Relaxed structures from a DFT study of a single Ag adatom on Ag(111) under 1.5% of biaxial compression

They can include metastable forms and reference structures, such as a clean host or a free molecule. Learned potentials proposed many of the starting structures, and made any amorphous part.

A clean slab (Ag64), relaxed in r2SCAN+rVV10 with the first 32 atoms held:
64
Lattice="11.3585 0 0 5.6793 9.8368 0 0 0 22.6" pbc="T T F"
Ag 1.42 0.82 2
Ag 4.259 0.82 2
Ag 7.099 0.82 2
Ag 9.939 0.82 2
Ag 2.84 3.279 2
Ag 5.679 3.279 2
Ag 8.519 3.279 2
Ag 11.358 3.279 2
Ag 4.259 5.738 2
Ag 7.099 5.738 2
Ag 9.939 5.738 2
Ag 12.778 5.738 2
Ag 5.679 8.197 2
Ag 8.519 8.197 2
Ag 11.358 8.197 2
Ag 14.198 8.197 2
Ag 2.84 1.639 4.354
Ag 5.679 1.639 4.354
Ag 8.519 1.639 4.354
Ag 11.358 1.639 4.354
Ag 4.259 4.099 4.354
Ag 7.099 4.099 4.354
Ag 9.939 4.099 4.354
Ag 12.778 4.099 4.354
Ag 5.679 6.558 4.354
Ag 8.519 6.558 4.354
Ag 11.358 6.558 4.354
Ag 14.198 6.558 4.354
Ag 7.099 9.017 4.354
Ag 9.939 9.017 4.354
Ag 12.778 9.017 4.354
Ag 15.618 9.017 4.354
Ag 0 0 6.709
Ag 2.84 0 6.709
Ag 5.679 0 6.709
Ag 8.519 0 6.709
Ag 1.42 2.459 6.709
Ag 4.259 2.459 6.709
Ag 7.099 2.459 6.709
Ag 9.939 2.459 6.709
Ag 2.84 4.918 6.709
Ag 5.679 4.918 6.709
Ag 8.519 4.918 6.709
Ag 11.358 4.918 6.709
Ag 4.259 7.378 6.709
Ag 7.099 7.378 6.709
Ag 9.939 7.378 6.709
Ag 12.778 7.378 6.709
Ag 1.42 0.82 9.082
Ag 4.259 0.82 9.082
Ag 7.099 0.82 9.082
Ag 9.939 0.82 9.082
Ag 2.84 3.279 9.082
Ag 5.679 3.279 9.082
Ag 8.519 3.279 9.082
Ag 11.358 3.279 9.082
Ag 4.259 5.738 9.082
Ag 7.099 5.738 9.082
Ag 9.939 5.738 9.082
Ag 12.778 5.738 9.082
Ag 5.679 8.197 9.082
Ag 8.519 8.197 9.082
Ag 11.358 8.197 9.082
Ag 14.198 8.197 9.082

A clean slab (Ag64), relaxed in PBEsol with the first 32 atoms held:
64
Lattice="11.295 0 0 5.6475 9.7818 0 0 0 22.4737" pbc="T T F"
Ag 1.412 0.815 1.989
Ag 4.236 0.815 1.989
Ag 7.059 0.815 1.989
Ag 9.883 0.815 1.989
Ag 2.824 3.261 1.989
Ag 5.647 3.261 1.989
Ag 8.471 3.261 1.989
Ag 11.295 3.261 1.989
Ag 4.236 5.706 1.989
Ag 7.059 5.706 1.989
Ag 9.883 5.706 1.989
Ag 12.707 5.706 1.989
Ag 5.647 8.152 1.989
Ag 8.471 8.152 1.989
Ag 11.295 8.152 1.989
Ag 14.119 8.152 1.989
Ag 2.824 1.63 4.33
Ag 5.647 1.63 4.33
Ag 8.471 1.63 4.33
Ag 11.295 1.63 4.33
Ag 4.236 4.076 4.33
Ag 7.059 4.076 4.33
Ag 9.883 4.076 4.33
Ag 12.707 4.076 4.33
Ag 5.647 6.521 4.33
Ag 8.471 6.521 4.33
Ag 11.295 6.521 4.33
Ag 14.119 6.521 4.33
Ag 7.059 8.967 4.33
Ag 9.883 8.967 4.33
Ag 12.707 8.967 4.33
Ag 15.531 8.967 4.33
Ag 0 0 6.67
Ag 2.824 0 6.67
Ag 5.647 0 6.67
Ag 8.471 0 6.67
Ag 1.412 2.445 6.67
Ag 4.236 2.445 6.67
Ag 7.059 2.445 6.67
Ag 9.883 2.445 6.67
Ag 2.824 4.891 6.67
Ag 5.647 4.891 6.67
Ag 8.471 4.891 6.67
Ag 11.295 4.891 6.67
Ag 4.236 7.336 6.67
Ag 7.059 7.336 6.67
Ag 9.883 7.336 6.67
Ag 12.707 7.336 6.67
Ag 1.412 0.815 9.023
Ag 4.236 0.815 9.023
Ag 7.059 0.815 9.023
Ag 9.883 0.815 9.023
Ag 2.824 3.261 9.023
Ag 5.647 3.261 9.023
Ag 8.471 3.261 9.023
Ag 11.295 3.261 9.023
Ag 4.236 5.706 9.023
Ag 7.059 5.706 9.023
Ag 9.883 5.706 9.023
Ag 12.707 5.706 9.023
Ag 5.647 8.152 9.023
Ag 8.471 8.152 9.023
Ag 11.295 8.152 9.023
Ag 14.119 8.152 9.023

A clean slab (Ag64), relaxed in RPBE with the first 32 atoms held:
64
Lattice="11.7315 0 0 5.8658 10.1598 0 0 0 23.3422" pbc="T T F"
Ag 1.466 0.847 2.066
Ag 4.399 0.847 2.066
Ag 7.332 0.847 2.066
Ag 10.265 0.847 2.066
Ag 2.933 3.387 2.066
Ag 5.866 3.387 2.066
Ag 8.799 3.387 2.066
Ag 11.732 3.387 2.066
Ag 4.399 5.927 2.066
Ag 7.332 5.927 2.066
Ag 10.265 5.927 2.066
Ag 13.198 5.927 2.066
Ag 5.866 8.466 2.066
Ag 8.799 8.466 2.066
Ag 11.732 8.466 2.066
Ag 14.664 8.466 2.066
Ag 2.933 1.693 4.497
Ag 5.866 1.693 4.497
Ag 8.799 1.693 4.497
Ag 11.732 1.693 4.497
Ag 4.399 4.233 4.497
Ag 7.332 4.233 4.497
Ag 10.265 4.233 4.497
Ag 13.198 4.233 4.497
Ag 5.866 6.773 4.497
Ag 8.799 6.773 4.497
Ag 11.731 6.773 4.497
Ag 14.664 6.773 4.497
Ag 7.332 9.313 4.497
Ag 10.265 9.313 4.497
Ag 13.198 9.313 4.497
Ag 16.131 9.313 4.497
Ag 0 0 6.92
Ag 2.933 0 6.92
Ag 5.866 0 6.92
Ag 8.799 0 6.92
Ag 1.466 2.54 6.92
Ag 4.399 2.54 6.92
Ag 7.332 2.54 6.92
Ag 10.265 2.54 6.92
Ag 2.933 5.08 6.92
Ag 5.866 5.08 6.92
Ag 8.799 5.08 6.92
Ag 11.732 5.08 6.92
Ag 4.399 7.62 6.92
Ag 7.332 7.62 6.92
Ag 10.265 7.62 6.92
Ag 13.198 7.62 6.92
Ag 1.466 0.847 9.37
Ag 4.399 0.847 9.37
Ag 7.332 0.847 9.37
Ag 10.265 0.847 9.37
Ag 2.933 3.387 9.37
Ag 5.866 3.387 9.37
Ag 8.799 3.387 9.37
Ag 11.732 3.387 9.37
Ag 4.399 5.927 9.37
Ag 7.332 5.927 9.37
Ag 10.265 5.927 9.37
Ag 13.198 5.927 9.37
Ag 5.866 8.466 9.37
Ag 8.799 8.466 9.37
Ag 11.732 8.466 9.37
Ag 14.664 8.466 9.37
